Relaxed structures: R-3m HgIn(10-14) on P63/mmc Sm(0001)

2 cells of HgIn(10-14) on 4 of Sm(0001), with [3-2-1-1] along [11-20]; the film is strained by +3.9% and −1.1% in the plane and −1.2% along its normal. The learned potential PET-MAD placed the film on the substrate, for up to three pairs of terminations. DFT then relaxed up to 6 Å on each side of the interface, with the rest of the substrate held and the rest of the film rigid, and the same atoms of each slab alone.

The interface (12 Hg, 12 In and 16 Sm atoms), relaxed in r2SCAN+rVV10:
40
Lattice="7.2627 0 0 -3.6313 6.2897 0 0 0 35.84" pbc="T T F"
Sm 0.002 2.089 6.769
Sm 3.633 2.089 6.769
Sm -1.814 5.234 6.769
Sm 1.817 5.234 6.769
Sm 0.005 0.001 9.553
Sm 3.637 0.001 9.553
Sm -1.81 3.146 9.553
Sm 1.821 3.146 9.553
Sm 5.428 1.043 12.442
Sm 3.599 4.178 12.428
Sm 0.035 4.224 12.54
Sm 1.843 1.052 12.553
Sm 5.396 3.153 15.168
Sm 3.565 6.254 15.204
Sm 1.781 3.125 15.504
Sm 3.641 0.02 15.584
Hg -0.324 1.922 17.625
Hg -2.083 5.144 17.648
In 3.865 2.367 17.935
In 2.021 5.277 18.003
In 3.354 0.001 19.687
In 1.542 2.884 19.761
Hg -1.718 3.219 20.138
Hg 3.618 6.289 20.172
Hg 4.646 0.537 22.213
Hg 2.849 3.691 22.21
In 0.015 2.102 22.331
In -1.734 5.288 22.278
Hg 1.664 0.946 24.512
In 4.388 2.518 24.512
Hg -0.152 4.091 24.512
In 2.572 5.663 24.512
Hg 6.216 1.473 26.74
In 1.74 3.085 26.669
Hg 4.4 4.618 26.74
In -0.076 6.23 26.669
In 1.188 0.666 28.82
In -0.628 3.811 28.82
Hg 3.912 2.25 29.166
Hg 2.096 5.394 29.166

The strained slab of R-3m HgIn(10-14) alone (12 Hg and 12 In atoms), relaxed in r2SCAN+rVV10:
24
Lattice="7.2627 0 0 -3.6313 6.2897 0 0 0 25.6" pbc="T T F"
Hg -1.362 5.313 7.228
In 5.125 0.552 7.339
Hg 0.298 2.437 7.291
In 3.078 4.083 7.276
In 2.665 1.464 9.283
Hg 5.249 3.047 9.511
Hg 3.552 6.197 9.601
In 0.794 4.608 9.678
Hg 4.512 0.561 11.703
In -0.008 2.097 11.705
Hg 2.755 3.607 11.696
In -1.804 5.235 11.734
Hg 1.567 0.917 13.983
In 4.29 2.489 13.983
Hg -0.249 4.062 13.983
In 2.475 5.634 13.983
In 1.642 3.057 16.139
In -0.173 6.201 16.139
Hg 6.118 1.444 16.21
Hg 4.303 4.589 16.21
In 1.091 0.637 18.29
In -0.725 3.782 18.29
Hg 3.815 2.221 18.636
Hg 1.999 5.366 18.636
